Relaxed structures: Pmmn Ag3Sn(100) on P6/mmm YGa2(10-11)

3 cells of Ag3Sn(100) on 4 of YGa2(10-11), with [010] along [11-2-3]; the film is strained by +0.5% and −2.9% in the plane and +1.7% along its normal. The learned potential PET-MAD placed the film on the substrate, for up to three pairs of terminations. DFT then relaxed up to 6 Å on each side of the interface, with the rest of the substrate held and the rest of the film rigid, and the same atoms of each slab alone.

The interface (45 Ag, 40 Ga, 15 Sn and 20 Y atoms), relaxed in r2SCAN+rVV10:
120
Lattice="-2.0819 5.4681 0 -14.5733 -5.4681 0 0 0 38.4" pbc="T T F"
Ga -12.502 -2.125 7.366
Ga -8.338 -2.125 7.366
Ga -6.256 3.343 7.366
Ga -2.092 3.343 7.366
Y -14.584 -4.147 7.765
Y -12.502 1.321 7.765
Y -8.338 1.321 7.765
Y -4.175 1.321 7.765
Ga -14.583 -0.989 8.016
Ga -10.419 -0.989 8.016
Ga -6.255 -0.989 8.016
Ga -4.174 4.479 8.016
Ga -14.578 0.596 9.95
Ga -10.414 0.596 9.95
Ga -6.25 0.596 9.95
Ga -2.086 0.596 9.95
Y -12.492 -1.661 10.452
Y -8.328 -1.661 10.452
Y -6.246 3.807 10.452
Y -2.082 3.807 10.452
Ga -14.578 -4.027 10.877
Ga -12.496 1.442 10.877
Ga -8.332 1.442 10.877
Ga -4.168 1.442 10.877
Ga -14.573 -2.418 12.666
Ga -10.409 -2.418 12.666
Ga -8.328 3.05 12.666
Ga -4.164 3.05 12.666
Y -14.573 0.712 13.118
Y -10.409 0.712 13.118
Y -6.246 0.712 13.118
Y -2.082 0.712 13.118
Ga -12.491 -1.626 13.57
Ga -8.328 -1.626 13.57
Ga -6.246 3.843 13.57
Ga -2.082 3.843 13.57
Ga -4.175 -0.066 15.386
Ga -12.489 -0.033 15.375
Ga -8.35 -0.037 15.392
Ga -2.07 5.402 15.388
Y -4.153 3.096 15.843
Y -14.572 -2.367 15.89
Y -10.433 -2.337 15.855
Y -6.256 -2.347 15.889
Ga -6.256 0.806 16.247
Ga -2.075 0.755 16.235
Ga -12.492 -4.681 16.267
Ga -10.424 0.871 16.267
Ga -6.303 2.33 18.129
Ga -2.041 2.261 18.114
Ga -12.473 -3.146 18.154
Ga -8.365 -3.038 18.195
Y -12.506 0.009 18.409
Y -4.095 -0.008 18.429
Y -8.375 0.107 18.462
Y -2.071 5.386 18.47
Ga -10.457 -1.962 18.927
Ga -4.163 3.175 18.871
Ga -14.564 -2.237 19.017
Ga -6.257 -1.939 18.978
Ag -5.795 1.641 20.777
Ag -2.879 1.742 20.857
Ag -10.49 -0.289 21.002
Ag -9.46 -3.048 21.092
Ag -12.697 -1.985 21.08
Sn -13.858 0.742 21.058
Ag -14.639 -4.146 21.234
Ag -4.805 -1.04 21.226
Sn -8.701 1.927 21.236
Sn -4.021 4.541 21.176
Ag -15.685 -1.442 21.25
Ag -7.571 -0.73 21.266
Ag -11.238 -3.148 23.494
Ag -12.255 -0.391 23.472
Sn -4.42 0.847 23.503
Ag -2.595 3.22 23.524
Ag -5.486 3.547 23.548
Sn -14.196 -2.601 23.628
Ag -6.28 -1.538 23.649
Sn -9.309 -0.979 23.625
Ag -15.257 0.094 23.609
Ag -1.507 0.536 23.619
Ag -7.247 1.247 23.55
Ag -10.376 1.743 23.593
Ag -14.491 -4.44 25.989
Ag -9.633 -2.617 25.989
Ag -12.538 -2.146 25.989
Ag -15.532 -1.708 25.989
Ag -4.776 -0.794 25.989
Ag -7.68 -0.323 25.989
Ag -10.674 0.115 25.989
Sn -13.602 0.578 25.989
Ag -2.822 1.5 25.989
Ag -5.817 1.937 25.989
Sn -8.744 2.401 25.989
Sn -3.886 4.224 25.989
Ag -11.219 -3.248 28.433
Sn -14.193 -2.767 28.405
Ag -6.361 -1.425 28.433
Sn -9.335 -0.944 28.405
Ag -12.284 -0.453 28.434
Ag -15.204 -0.021 28.425
Ag -1.503 0.398 28.433
Sn -4.478 0.879 28.405
Ag -7.426 1.369 28.434
Ag -10.346 1.802 28.425
Ag -2.568 3.192 28.434
Ag -5.488 3.625 28.425
Ag -14.475 -4.447 30.801
Ag -9.617 -2.625 30.801
Ag -12.532 -2.151 30.838
Ag -15.526 -1.696 30.803
Ag -4.759 -0.802 30.801
Ag -7.674 -0.328 30.838
Ag -10.668 0.126 30.803
Ag -2.817 1.495 30.838
Ag -5.811 1.949 30.803
Sn -13.591 0.577 31.064
Sn -8.733 2.4 31.064
Sn -3.876 4.223 31.064

The strained slab of Pmmn Ag3Sn(100) alone (45 Ag and 15 Sn atoms), relaxed in r2SCAN+rVV10:
60
Lattice="-2.0819 5.4681 0 -14.5733 -5.4681 0 0 0 24" pbc="T T F"
Sn -13.625 0.563 7.049
Sn -8.766 2.383 7.049
Sn -3.909 4.207 7.05
Ag -12.539 -2.155 7.143
Ag -7.681 -0.335 7.143
Ag -2.824 1.49 7.143
Ag -14.492 -4.447 7.172
Ag -9.634 -2.624 7.172
Ag -15.532 -1.716 7.171
Ag -4.776 -0.804 7.172
Ag -10.674 0.107 7.171
Ag -5.815 1.927 7.172
Ag -11.202 -3.238 9.566
Sn -14.171 -2.762 9.594
Ag -6.344 -1.415 9.567
Sn -9.314 -0.939 9.594
Ag -12.259 -0.456 9.565
Ag -15.209 -0.027 9.584
Ag -1.486 0.408 9.566
Sn -4.455 0.883 9.593
Ag -7.402 1.366 9.564
Ag -10.352 1.796 9.584
Ag -2.544 3.189 9.565
Ag -5.494 3.617 9.585
Ag -14.495 -4.448 11.999
Ag -9.637 -2.625 11.999
Ag -12.542 -2.154 11.999
Ag -15.536 -1.716 11.999
Ag -4.779 -0.803 11.999
Ag -7.684 -0.331 11.999
Ag -10.678 0.107 11.999
Sn -13.606 0.57 11.999
Ag -2.826 1.492 11.999
Ag -5.82 1.929 11.999
Sn -8.748 2.393 11.999
Sn -3.89 4.216 11.999
Ag -11.223 -3.256 14.443
Sn -14.197 -2.775 14.415
Ag -6.365 -1.433 14.443
Sn -9.339 -0.952 14.415
Ag -12.288 -0.462 14.444
Ag -15.207 -0.029 14.435
Ag -1.507 0.389 14.443
Sn -4.481 0.871 14.415
Ag -7.43 1.361 14.444
Ag -10.35 1.794 14.435
Ag -2.572 3.184 14.444
Ag -5.492 3.617 14.435
Ag -14.478 -4.455 16.811
Ag -9.62 -2.633 16.811
Ag -12.536 -2.159 16.848
Ag -15.53 -1.705 16.813
Ag -4.763 -0.81 16.811
Ag -7.678 -0.336 16.848
Ag -10.672 0.118 16.813
Ag -2.82 1.487 16.848
Ag -5.814 1.941 16.813
Sn -13.595 0.569 17.075
Sn -8.737 2.392 17.075
Sn -3.879 4.215 17.075
